Relaxed structures: Tc3Ir on amorphous HfO2

The learned potential PET-MAD made the oxide and the electrode by melting and quenching. DFT then relaxed the atoms toward forces of 0.1 eV/Å.

A periodic stack of oxide and electrode (Hf42Ir21O84Tc64), relaxed in r2SCAN:
211
Lattice="10.5 0 0 0 10.5 0 0 0 26.7676" pbc="T T T"
O 8.714 2.967 0.23
Hf 3.835 5.7 0.22
Hf 5.3 0.038 0.299
O 6.849 9.147 0.863
O 1.01 2.209 1.016
Hf 6.817 7.016 1.046
O 0.095 7.74 1.217
O 8.86 0.653 1.592
O 0.302 4.671 1.586
O 5.337 5.801 1.646
O 3.197 4.29 1.666
O 4.392 9.433 1.703
O 2.919 6.92 1.773
O 1.704 10.112 1.818
O 5.889 1.139 1.972
Hf 10.232 9.588 2.089
O 8.492 6.563 2.274
Hf 1.659 3.404 2.56
Hf 10.494 6.298 2.703
Hf 2.992 8.73 2.915
Hf 6.598 9.713 2.915
O 6.398 7.719 2.963
Hf 8.829 1.977 3.141
Hf 3.967 5.559 3.225
O 8.64 9.025 3.252
Hf 4.679 1.876 3.428
O 2.666 1.907 3.519
O 5.208 3.819 3.476
O 0.931 7.982 3.614
O 10.162 0.478 3.851
O 0.05 2.954 3.862
O 1.965 5.04 3.89
O 4.927 10.408 4.023
O 7.566 0.796 4.122
O 3.963 7.427 4.138
O 7.874 3.429 4.229
Hf 7.964 7.239 4.277
O 9.485 5.764 4.388
O 2.152 9.893 4.74
Hf 1.208 1.255 5.099
O 7.002 9.039 5.123
O 4.21 5.114 5.309
O 6.484 6.214 5.296
O 5.246 2.104 5.404
Hf 6.191 4.09 5.357
Hf 8.779 10.141 5.435
Hf 9.498 3.985 5.585
O 9.484 8.208 5.572
Hf 1.033 8.478 5.69
Hf 5.769 0.091 5.924
O 2.285 2.759 6.088
Hf 4.677 6.995 6.131
O 10.034 2.057 6.172
Hf 2.278 4.823 6.156
O 4.557 9.011 6.228
O 2.4 7.023 6.255
O 0.23 10.275 6.361
O 0.389 4.96 6.525
O 7.899 4.299 6.732
O 7.547 0.404 6.899
Tc 4.042 2.573 7.379
Tc 10.427 1.028 8.044
Ir 6.264 3.961 8.091
Tc 4.051 9.294 8.078
Tc 2.277 7.004 8.413
Tc 5.984 1.059 8.528
Tc 1.811 2.85 8.602
Tc 3.851 5.016 8.647
Tc 8.27 5.355 8.699
Ir 1.671 9.549 8.935
Tc 3.472 0.981 9.074
Tc 4.946 7.19 9.179
Tc 8.281 1.199 9.345
Ir 9.908 3.342 9.601
Ir 1.467 5.059 9.863
Tc 4.89 3.073 9.974
Ir 0.271 7.449 9.997
Ir 7.77 7.563 9.993
Ir 9.691 9.751 10.093
Tc 0.911 1.259 10.318
Ir 5.22 9.715 10.252
Tc 6.304 5.448 10.44
Tc 7.548 3.312 10.48
Tc 3.09 8.031 10.641
Tc 9.096 5.503 11.006
Tc 2.714 2.929 11.225
Tc 3.768 5.575 11.324
Tc 6.079 1.457 11.382
Tc 3.186 0.244 11.494
Ir 7.517 9.779 11.496
Tc 9.14 1.482 11.723
Tc 5.585 7.694 11.824
Tc 1.127 9.374 11.812
Tc 0.435 3.721 11.961
Tc 0.948 6.165 12.255
Tc 9.073 7.816 12.258
Tc 5.793 3.794 12.537
Tc 8.418 3.746 12.88
Tc 7.171 6.058 12.92
Ir 1.025 1.308 13.046
Tc 5.176 10.11 13.046
Ir 2.973 7.556 13.131
Ir 3.993 1.93 13.364
Tc 2.826 4.386 13.468
Tc 9.388 10.184 13.509
Ir 4.83 5.984 13.916
Ir 7.198 8.742 13.876
Tc 6.679 1.673 14.048
Tc 0.553 8.197 13.977
Tc 2.742 10.093 14
Ir 9.37 6.119 14.176
Tc 9.534 2.273 14.529
Tc 0.597 4.285 14.558
Tc 4.73 8.439 14.937
Tc 7.343 4.207 15.084
Tc 4.781 3.704 15.158
Tc 2.224 2.188 15.289
Tc 0.61 10.498 15.526
Tc 4.798 0.422 15.574
Ir 6.902 6.712 15.572
Tc 8.441 0.35 15.828
Tc 9.042 8.299 15.778
Tc 2.14 8.551 15.981
Ir 0.604 6.569 16.098
Tc 2.449 4.857 16.236
Tc 4.383 6.287 16.525
Tc 6.761 2.128 16.638
Ir 6.675 9.135 16.687
Tc 9.1 2.957 16.918
Tc 8.888 5.562 17.002
Ir 2.662 0.511 17.269
Tc 4.012 2.744 17.271
Tc 6.095 4.786 17.434
Ir 4.232 8.875 17.469
Tc 0.042 0.823 17.689
Tc 1.258 3.015 17.744
Tc 0.009 8.481 17.853
Tc 5.19 0.708 18.061
Ir 2.278 7.054 18.138
Tc 8.573 9.779 18.203
Tc 0.413 5.132 18.318
Tc 7.479 7.102 18.337
Tc 3.667 4.811 18.509
Tc 5.237 6.999 18.881
Tc 1.879 9.433 18.992
O 5.964 1.537 19.829
Hf 4.411 2.758 20.131
O 8.377 10.2 20.178
O 0.276 5.11 20.351
O 7.864 6.896 20.437
O 5.683 8.837 20.536
Hf 1.275 3.297 20.615
O 3.088 4.429 20.617
O 5.226 6.318 20.777
Hf 10.23 10.423 20.844
Hf 6.574 0.048 20.959
O 2.849 1.842 21.023
O 1.735 9.751 21.134
O 10.404 1.91 21.23
Hf 9.353 6.029 21.436
O 5.43 3.777 21.639
O 10.011 8.341 21.668
Hf 6.44 7.551 21.862
O 8.651 4.234 22.011
Hf 4.099 5.399 22.14
O 7.418 1.446 22.268
Hf 3.134 0.367 22.443
O 5.061 0.451 22.429
Hf 1.421 8.046 22.4
O 2.349 6.298 22.53
Hf 7.027 3.344 22.702
O 7.175 9.367 22.719
O 1.084 3.524 22.759
O 9.947 0.175 22.926
O 8.079 6.951 23.094
O 10.469 6.202 23.187
O 3.1 8.951 23.163
O 5.025 6.998 23.298
Hf 10.059 2.231 23.37
Hf 9.071 8.847 23.633
O 3.507 4.314 23.743
Hf 6.6 0.574 24.07
O 2.707 1.337 24.069
Hf 1.486 5.053 24.08
O 0.635 8.61 24.111
O 5.637 2.469 24.245
O 7.154 4.644 24.244
O 8.2 2.219 24.422
O 9.969 4.033 24.597
Hf 8.831 5.847 24.751
Hf 4.062 8.124 24.826
O 8.205 10.133 24.935
Hf 3.752 2.794 25.066
O 5.224 9.815 25.093
O 0.17 1.653 25.397
O 2.635 6.643 25.41
O 9.175 7.738 25.378
O 2.078 3.842 25.765
Hf 6.928 3.544 25.906
O 0.271 5.819 25.866
Hf 0.724 7.848 26.047
O 2.459 9.175 26.008
O 6.742 1.311 26.222
Hf 8.883 0.942 26.31
O 4.974 4.042 26.282
O 5.137 7.16 26.283
Hf 0.136 3.689 26.549
O 7.684 5.504 26.5
O 3.655 1.296 26.64
Hf 1.75 0.475 26.681
O 10.388 9.937 26.735

A periodic stack of oxide and electrode (Hf42Ir21O84Tc64), relaxed in r2SCAN:
211
Lattice="10.5 0 0 0 10.5 0 0 0 25.9325" pbc="T T T"
O 0.648 1.065 0.096
O 6.59 8.872 0.168
Hf 7.386 0.233 0.389
Hf 5.21 3.241 0.379
O 4.295 1.276 0.526
O 9.187 7.995 0.464
O 0.742 5.732 0.808
O 6.906 2.125 0.867
O 3.663 8.969 1.049
Hf 2.356 7.257 1.095
O 9.022 0.022 1.528
O 3.69 3.439 1.737
Hf 5.393 8.349 1.826
O 9.287 3.179 1.907
O 4.126 6.58 1.935
O 6.809 6.824 1.852
Hf 0.071 1.422 1.977
O 2.094 0.648 2.113
O 5.955 4.172 2.152
O 6.278 10.201 2.167
O 1.344 8.5 2.307
Hf 9.772 8.519 2.407
Hf 3.906 1.483 2.525
Hf 0.048 4.811 2.537
O 9.271 6.395 2.708
Hf 7.425 2.979 2.896
O 2.012 5.73 2.919
O 0.96 3.032 3.095
Hf 4.105 4.918 3.111
O 8.146 8.599 3.531
O 10.427 10.412 3.493
O 5.835 1.713 3.611
Hf 7.437 6.58 3.782
O 5.735 8.25 3.941
Hf 1.827 9.778 4.024
Hf 7.149 10.346 4.021
O 3.782 10.499 3.963
O 8.41 1.475 4.104
O 8.066 4.482 4.149
O 3.495 2.771 4.17
O 5.614 5.591 4.358
O 0.228 7.905 4.354
O 0.303 4.972 4.753
Hf 1.682 6.562 4.825
O 2.983 8.124 4.776
O 1.47 1.265 4.929
Hf 1.681 3.243 5.093
O 3.179 5.076 5.194
Hf 10 0.876 5.486
Hf 4.473 1.408 5.488
O 8.502 6.778 5.648
O 5.949 10.372 5.604
Hf 4.718 8.7 5.651
O 8.591 9.844 5.786
O 10.053 2.897 5.955
O 5.546 3.066 6.001
O 0.801 9.71 5.953
Hf 9.002 4.731 6.072
Hf 5.048 5.063 6.317
Hf 9.922 8.201 6.321
O 3.593 10.233 6.492
O 0.99 6.891 6.66
O 5.388 7.113 6.721
O 7.09 4.905 6.826
Ir 2.565 2.581 7.833
Tc 7.458 6.758 7.79
Tc 1.803 10.053 7.81
Tc 8.227 10.058 7.818
Tc 5.372 2.594 7.9
Tc 10.341 2.969 8.037
Tc 4.208 0.495 8.314
Tc 10.11 0.598 8.637
Tc 1.349 7.336 8.575
Ir 9.493 5.469 8.903
Tc 5.264 6.782 8.944
Tc 3.966 4.341 8.986
Tc 6.95 4.492 9.044
Ir 1.453 4.521 9.234
Tc 9.241 8.198 9.167
Ir 3.529 8.689 9.274
Ir 6.703 1.149 9.389
Tc 6.633 9.097 9.659
Tc 8.655 2.794 9.833
Tc 2.362 0.881 9.929
Tc 0.904 9.308 10.107
Ir 2.991 6.381 10.306
Tc 7.551 6.593 10.373
Tc 4.545 2.493 10.584
Tc 0.713 2.495 10.734
Tc 0.461 6.691 10.888
Tc 8.784 10.404 10.932
Ir 4.823 10.477 10.902
Ir 5.25 5.23 11.165
Tc 5.211 7.83 11.421
Tc 9.847 4.588 11.551
Tc 2.59 4.137 11.69
Tc 2.871 8.982 11.795
Tc 6.637 1.597 11.919
Tc 7.368 4.109 11.894
Tc 9.281 8.142 11.891
Tc 0.791 0.245 12.325
Tc 9.181 1.939 12.319
Tc 2.998 1.309 12.479
Tc 6.778 9.524 12.457
Ir 3.234 6.526 12.838
Tc 4.585 3.127 13.015
Tc 7.226 6.837 12.952
Ir 0.945 2.87 13.335
Tc 1.109 8.178 13.349
Tc 0.722 5.617 13.44
Ir 9.33 9.975 13.833
Ir 5.236 0.566 13.948
Tc 5.359 5.31 13.915
Ir 8.805 4.695 14.008
Tc 4.999 8.093 14.064
Ir 6.913 2.947 14.151
Ir 9.4 7.201 14.344
Tc 2.808 9.907 14.325
Tc 2.768 4.661 14.577
Tc 8.994 1.927 14.942
Tc 2.951 2.03 15.021
Tc 7.233 8.951 15
Tc 0.759 0.817 15.174
Tc 7.21 6.254 15.512
Tc 2.927 7.549 15.567
Tc 4.976 3.309 15.663
Tc 0.538 8.833 15.733
Tc 0.241 3.614 15.767
Ir 0.92 6.061 16.178
Tc 4.902 9.665 16.249
Ir 6.723 1.235 16.296
Tc 4.781 6.015 16.328
Ir 9.076 10.369 16.49
Ir 8.87 7.749 16.901
Tc 7.039 3.854 16.975
Tc 2.896 4.147 17.041
Ir 4.073 1.373 17.232
Tc 2.332 9.906 17.153
Tc 1.468 2.045 17.348
Tc 9.152 2.384 17.356
Ir 9.055 5.231 17.387
Tc 6.809 9.039 17.615
Tc 6.668 6.696 17.992
Tc 4.222 8.053 18.026
Tc 0.627 7.907 18.124
Tc 0.669 4.26 18.287
Tc 5.205 4.324 18.331
Tc 2.668 6.218 18.359
Tc 0.296 10.202 18.434
O 9.227 1.171 19.127
Hf 7.125 1.601 19.088
O 6.933 10.097 19.294
O 5.074 2.09 19.515
O 1.433 2.69 19.476
Hf 2.895 1.239 19.819
Hf 8.241 4.926 19.98
O 4.648 7.89 20.035
O 0.945 0.371 20.348
O 5.806 4.485 20.34
O 10.3 4.492 20.322
O 2.965 5.844 20.335
O 7.073 6.667 20.335
O 8.041 2.971 20.5
Hf 10.193 2.286 20.617
Hf 5.503 9.612 20.636
O 3.735 10.295 20.831
O 9.821 7.303 20.896
Hf 1.042 6.081 21.057
Hf 4.917 6.21 21.133
O 6.375 0.953 21.445
Hf 0.119 9.293 21.405
Hf 5.28 2.854 21.456
O 3.384 2.301 21.586
O 1.661 8.003 21.715
O 9.415 0.912 21.997
Hf 8.001 7.277 22.087
O 8.648 5.289 22.162
O 6.258 8.628 22.221
O 0.848 2.495 22.286
O 4.203 4.501 22.427
O 8.954 9.03 22.523
O 1.538 5.158 22.792
O 6.3 5.88 22.862
O 4.054 7.214 22.917
Hf 7.671 1.127 23.043
O 6.436 2.852 23.148
Hf 2.525 3.266 23.215
O 0.753 9.87 23.356
Hf 7.74 4.352 23.691
Hf 2.265 8.101 23.674
O 0.248 7.208 23.84
O 8.849 2.671 23.854
Hf 0.168 1.527 23.986
O 2.371 1.427 24.219
Hf 4.595 5.614 24.18
O 7.855 7.723 24.177
Hf 5.596 8.792 24.171
O 3.697 9.468 24.318
O 6.41 0.176 24.357
Hf 9.741 8.812 24.542
O 0.854 3.469 24.646
O 8.921 0.235 24.708
Hf 0.514 5.394 24.77
O 3.859 3.834 24.875
O 2.642 6.471 25.032
O 8.936 5.352 25.076
O 6.359 4.743 25.285
O 5.441 7.072 25.304
O 1.43 8.809 25.571
Hf 2.591 0.136 25.787
Hf 7.51 6.714 25.894

A periodic stack of oxide and electrode (Hf42Ir21O84Tc64), relaxed in r2SCAN:
211
Lattice="10.5 0 0 0 10.5 0 0 0 26.0457" pbc="T T T"
O 1.317 0.986 0.047
Hf 3.452 7.321 0.134
Hf 3.013 10.444 0.103
Hf 1.32 4.82 0.356
O 6.347 1.161 0.461
Hf 6.709 9.741 0.702
O 10.034 6.268 0.983
O 7.405 5.59 1.173
O 7.861 8.11 1.215
Hf 10.389 1.546 1.367
O 8.366 2.671 1.352
O 0.114 3.661 1.417
O 2.887 3.877 1.469
O 2.081 6.413 1.511
O 4.737 6.528 1.54
Hf 0.629 7.975 1.548
O 5.212 3.093 1.646
O 2.725 8.949 1.583
O 10.319 9.885 1.825
O 3.788 0.706 1.86
Hf 8.923 4.614 2.195
O 5.58 8.929 2.228
Hf 6.641 1.949 2.441
O 7.537 0.131 2.451
Hf 6.547 7.088 2.503
O 1.475 1.686 2.643
Hf 3.499 2.495 2.869
Hf 3.523 5.924 3.21
Hf 3.933 9.597 3.209
O 10.478 7.883 3.466
Hf 9.088 9.772 3.468
O 9.609 1.394 3.589
O 7.633 5.723 3.613
O 7.581 3.295 3.703
O 2.892 7.772 3.717
O 10.06 5.138 3.788
O 5.196 1.399 3.885
O 7.874 8.229 3.928
O 4.579 4.185 4.006
O 5.255 6.712 4.078
O 2.421 10.189 4.436
Hf 1.026 1.179 4.583
O 2.611 2.505 4.706
O 2.241 5.176 4.658
Hf 8.93 6.771 4.855
O 10.442 9.912 4.989
Hf 1.483 8.429 5.121
O 5.023 9.508 5.053
Hf 6.614 4.822 5.208
Hf 8.52 2.32 5.293
O 7.595 0.503 5.411
O 0.004 2.624 5.71
Hf 0.444 4.675 5.66
O 8.713 4.662 5.848
O 0.288 6.788 5.829
Hf 5.574 0.801 5.914
Hf 3.564 3.955 5.873
O 7.144 6.737 5.978
Hf 5.161 7.713 6.011
O 6.657 2.903 6.07
O 3.089 7.722 6.188
O 4.895 5.51 6.263
O 4.218 2.188 6.711
O 1.916 4.08 7.036
Tc 7.868 10.428 7.541
Ir 1.327 10.3 7.597
Tc 10.135 1.979 7.88
Tc 10.442 6.871 7.883
Tc 7.613 7.246 8.015
Tc 2.261 2.242 8.106
Tc 7.333 2.643 8.104
Tc 2.679 8.235 8.054
Tc 4.773 5.845 8.297
Tc 9.452 4.706 8.405
Tc 4.782 3.098 8.547
Tc 9.775 9.149 8.477
Tc 5.251 8.745 8.606
Tc 2.144 4.977 9.028
Tc 6.091 0.639 9.224
Tc 6.925 4.766 9.165
Tc 3.434 10.489 9.204
Tc 8.738 1.222 9.714
Tc 7.548 9.088 9.807
Tc 0.879 0.647 9.992
Tc 0.52 3.086 10.028
Tc 0.984 7.637 10
Tc 8.786 6.551 10.219
Ir 6.181 6.982 10.187
Tc 3.531 7.201 10.208
Tc 3.196 2.487 10.372
Ir 4.403 4.711 10.597
Tc 6.143 2.696 10.791
Tc 8.673 3.73 10.885
Tc 0.418 5.441 10.971
Ir 9.79 9.383 11.152
Tc 2.35 9.501 11.23
Tc 5.138 9.136 11.287
Tc 7.069 0.311 11.924
Tc 6.622 5.076 11.921
Ir 4.373 0.897 11.962
Tc 9.649 1.281 12.113
Tc 2.388 4.362 12.135
Tc 7.531 7.766 12.346
Tc 1.776 1.669 12.402
Ir 2.135 7.017 12.522
Tc 4.849 6.938 12.551
Tc 10.143 7.64 12.931
Tc -0.001 3.402 12.967
Ir 8.853 5.455 13
Tc 7.65 2.845 13.066
Tc 4.897 3.397 13.122
Tc 1 9.896 13.354
Tc 3.484 9.135 13.568
Ir 8.771 9.813 13.68
Tc 6.183 8.957 14.012
Ir 5.9 1.151 14.127
Ir 3.575 5.418 14.215
Tc 0.835 5.496 14.238
Tc 6.491 5.922 14.294
Tc 3.363 0.983 14.38
Ir 2.259 3.228 14.471
Tc 0.271 1.459 14.735
Tc 8.482 7.451 14.906
Tc 1.218 7.851 15.062
Ir 8.286 1.531 15.194
Tc 9.023 4.091 15.162
Ir 6.504 3.536 15.34
Tc 4.065 7.553 15.353
Tc 10.214 9.558 16.094
Ir 7.643 9.669 16.098
Tc 2.499 9.757 16.205
Tc 4.986 10.1 16.163
Tc 4.477 2.38 16.367
Tc 0.572 3.813 16.387
Ir 2.287 5.82 16.521
Tc 4.761 5.084 16.579
Ir 10.093 6.248 16.56
Ir 2.051 1.766 16.659
Ir 7.529 5.605 16.707
Tc 6.14 7.628 16.703
Ir 6.583 1.334 17.21
Ir 9.907 1.7 17.158
Tc 1.198 7.934 17.655
Tc 8.938 8.266 17.798
Ir 3.892 8.365 17.905
Tc 3.342 3.707 17.991
Tc 0.919 10.414 18.106
Tc 3.701 0.632 18.191
Tc 6.308 9.557 18.288
O 4.669 3.882 19.642
O 1.315 6.897 19.587
O 6.794 6.254 19.796
O 3.997 7.57 19.811
Hf 5.571 2.135 19.856
O 1.823 3.262 19.873
O 9.21 8.142 19.861
O 0.479 0.042 20.082
O 9.792 4.855 20.137
O 7.566 2.764 20.152
O 6.257 9.61 20.278
O 3.804 0.878 20.404
Hf 1.215 5.062 20.415
Hf 4.803 5.805 20.421
Hf 0.615 8.518 20.461
Hf 7.919 4.8 20.629
Hf 1.748 1.504 20.683
Hf 7.479 8.025 20.837
Hf 4.291 9.274 20.819
O 3.117 5.457 21.558
O 2.342 9.251 21.594
O 5.998 4.844 21.743
O 5.486 7.615 21.844
O 5.845 1.88 21.908
Hf 8.362 1.886 21.87
O 8.307 6.362 22.02
O 10.392 1.803 22.083
O 8.16 9.291 22.221
O 0.453 7.638 22.343
O 0.803 4.789 22.411
O 2.491 2.094 22.512
O 8.213 3.697 22.529
O 4.836 9.995 22.807
Hf 4.289 1.485 23.175
Hf 9.939 6.065 23.298
Hf 2.635 4.955 23.506
O 7.87 1.076 23.617
Hf 6.632 4.68 23.591
Hf 1.709 8.783 23.562
O 4.431 3.798 23.696
Hf 5.333 8.266 23.747
O 0.181 10.171 23.754
O 3.428 7.476 23.937
O 2.63 0.079 24.05
Hf 0.965 1.643 24.059
Hf 8.772 9.648 24.057
O 6.174 6.423 24.52
O 9.416 7.726 24.543
O 8.547 5.209 24.558
O 1.071 5.917 24.643
O 1.915 3.429 24.823
O 7.019 8.773 24.86
O 4.122 1.625 25.232
O 9.896 2.298 25.182
O 6.428 3.439 25.168
Hf 7.907 2.018 25.443
O 3.435 5.375 25.481
O 1.683 8.503 25.618
Hf 7.958 6.809 25.658
O 4.628 9.029 25.703
O 8.573 0.092 25.927
Hf 4.39 3.512 25.869

A periodic stack of oxide and electrode (Hf42Ir21O84Tc64), relaxed in r2SCAN:
211
Lattice="10.5 0 0 0 10.5 0 0 0 26.2916" pbc="T T T"
O 3.907 0.333 0.296
Hf 4.922 4.408 0.262
Hf 2.41 1.864 0.508
Hf 2.819 7.062 0.477
Hf 6.666 7.149 0.537
O 0.509 1.25 0.746
O 8.566 6.107 0.958
O 6.45 10.389 0.995
O 8.318 2.93 1.147
O 4.769 7.829 1.12
O 1.063 6.288 1.325
O 10.41 9.283 1.409
Hf 6.559 1.906 1.708
O 6.261 5.413 1.689
O 3.593 5.458 1.679
O 2.461 8.686 1.737
Hf 8.425 9.649 1.821
Hf 4.352 9.697 1.938
O 2.299 3.106 2.147
O 4.889 3.124 2.068
Hf 8.45 4.658 2.292
O 7.243 8.112 2.42
O 2.695 0.562 2.581
O 10.3 3.87 2.647
Hf 1.702 4.995 2.638
O 7.983 0.846 2.874
Hf 1.079 9.801 3.014
O 5.281 0.785 3.157
Hf 5.066 5.136 3.348
O 7.022 3.681 3.393
Hf 3.652 2.131 3.659
O 9.364 9.245 3.687
O 0.247 1.006 3.793
O 8.745 5.913 3.946
O 4.334 8.874 3.894
O 3.127 5.872 4.104
Hf 7.648 7.627 4.316
Hf 0.197 2.886 4.386
O 0.725 5.245 4.433
O 5.988 6.497 4.428
O 2.205 3.183 4.748
O 4.892 3.649 4.741
Hf 8.621 0.396 4.771
O 1.57 8.813 4.777
O 8.835 2.455 5.029
O 7.138 9.443 5.053
Hf 3.299 7.747 5.188
Hf 5.2 10.29 5.238
O 3.7 1.011 5.261
Hf 6.889 3.26 5.37
O 6.639 1.3 5.755
Hf 9.741 5.69 5.818
O 9.117 7.639 5.928
Hf 2.221 4.843 5.973
O 10.111 0.085 6.181
O 8.024 4.689 6.195
O 0.331 3.991 6.407
O 1.221 6.735 6.381
O 3.8 6.2 6.503
Hf 0.249 8.659 6.531
O 4.394 8.878 6.478
Tc 5.082 4.926 7.599
Tc 6.322 1.117 7.804
Tc 0.189 0.62 8.013
Tc 7.557 4.571 8.16
Tc 3.907 7.243 8.381
Tc 4.788 9.719 8.449
Tc 1.488 7.11 8.501
Ir 0.535 4.487 8.603
Tc 3.119 4.464 8.819
Tc 2.213 9.814 8.824
Ir 9.189 6.638 8.889
Ir 8.361 0.393 8.986
Tc 6.51 6.688 8.962
Ir 2.05 2.089 9.051
Tc 4.685 2.228 9.119
Ir 10.229 8.985 9.418
Tc 9.738 2.45 9.525
Tc 7.271 2.647 9.927
Tc 7.61 8.697 9.919
Tc 5.64 4.627 10.157
Tc 8.939 4.725 10.428
Ir 6.127 0.276 10.508
Tc 3.568 0.384 10.636
Tc 3.243 6.242 10.64
Tc 0.668 6.147 10.723
Ir 4.759 8.373 10.675
Ir 0.755 0.716 11.018
Tc 3.258 3.661 11.082
Tc 1.912 8.63 11.051
Tc 0.786 3.438 11.201
Ir 6.682 6.618 11.494
Tc 9.142 7.497 11.502
Tc 8.654 1.271 11.732
Ir 5.255 2.334 11.854
Ir 7.375 3.831 12.264
Tc 7.591 9.51 12.322
Tc 4.836 5.107 12.627
Tc 2.671 1.833 12.745
Tc 10.241 9.674 12.764
Ir 2.084 5.118 12.936
Tc 4.979 10.281 12.903
Ir 9.828 4.902 12.96
Tc 3.369 7.378 12.956
Tc 10.427 2.312 13.201
Ir 0.595 7.279 13.234
Tc 2.443 9.859 13.271
Tc 7.004 1.547 13.729
Ir 5.922 7.831 13.698
Tc 7.538 5.806 13.933
Tc 8.57 8.126 14.326
Tc 5.662 3.565 14.361
Tc 8.57 3.322 14.732
Tc 3.085 3.471 14.733
Tc 9.207 0.313 14.792
Tc 4.336 1.147 14.935
Tc 1.376 1.341 14.997
Tc 3.946 8.676 15.105
Ir 6.709 9.919 15.072
Ir 4.581 5.989 15.227
Tc 2.064 6.664 15.209
Tc 0.93 9.056 15.21
Tc 0.685 4.151 15.3
Tc 9.558 6 15.437
Tc 6.943 4.791 16.258
Tc 6.474 7.431 16.301
Tc 6.726 1.999 16.419
Tc 9.071 8.651 16.736
Tc 2.795 10.367 16.694
Tc 9.577 2.56 16.849
Tc 4.663 3.541 16.782
Ir 0.221 0.227 17.092
Tc 1.921 2.576 17.052
Ir 2.62 5.142 17.207
Tc 5.435 10.077 17.209
Ir 0.618 7.146 17.286
Tc 3.449 7.701 17.278
Ir 8.093 0.346 17.711
Tc 8.492 6.172 17.68
Tc 0.108 4.647 17.901
Tc 5.228 5.842 17.971
Tc 4.34 1.504 18.109
Tc 7.982 3.716 18.275
Tc 7.262 8.448 18.444
Tc 1.726 9.018 18.657
Tc 2.015 0.882 19.017
Hf 9.862 0.227 19.845
Hf 2.95 5.788 19.823
O 10.486 8.854 19.839
O 0.547 1.952 20.026
O 4.742 1.996 20.024
O 0.73 5.357 20.03
O 5.018 5.616 20.025
Hf 6.65 1.324 20.054
O 7.164 3.357 20.055
Hf 9.835 6.958 20.34
O 2.882 7.814 20.289
O 7.788 7.816 20.406
O 5.568 9.838 20.645
O 2.757 3.957 20.78
O 8.112 0.166 20.944
O 2.622 0.724 20.986
Hf 6.811 5.252 21.1
Hf 0.685 3.659 21.204
Hf 3.596 9.434 21.241
O 8.764 5.528 21.395
Hf 3.731 2.438 21.726
O 10.386 0.256 21.89
Hf 6.773 8.796 21.89
O 9.455 2.918 22.043
O 0.26 7.346 21.984
O 6.592 1.679 22.226
O 6.204 6.842 22.383
Hf 8.734 1.15 22.721
O 1.862 2.636 22.741
O 2.194 9.213 22.775
O 6.977 4.308 22.873
O 3.138 6.248 22.947
O 4.798 8.826 22.876
Hf 1.475 0.647 23.034
O 0.598 4.761 22.977
O 3.689 0.818 23.097
O 4.42 3.55 23.252
Hf 8.996 4.625 23.386
Hf 1.51 7.368 23.439
O 7.85 9.739 23.373
Hf 6.134 2.644 23.963
Hf 4.829 6.874 23.992
O 8.935 6.504 24.072
O 10.235 0.947 24.269
O 8.202 2.451 24.333
Hf 2.292 4.284 24.33
O 5.761 0.672 24.617
Hf 4.01 10.037 24.619
O 2.008 0.206 25.04
O 3.247 8.092 24.989
O 0.367 8.291 25.008
O 1.331 6.01 25.091
O 5.846 8.429 25.154
Hf 7.173 9.924 25.266
O 9.517 4.453 25.389
O 3.709 5.591 25.363
O 6.093 5.817 25.394
O 1.137 3.081 25.51
O 3.527 3.141 25.716
Hf 9.878 6.519 25.753
Hf 0.175 10.088 25.831
Hf 9.64 2.494 25.909
O 6.138 2.872 26.072
O 8.758 0.386 26.244
O 8.24 8.399 26.28
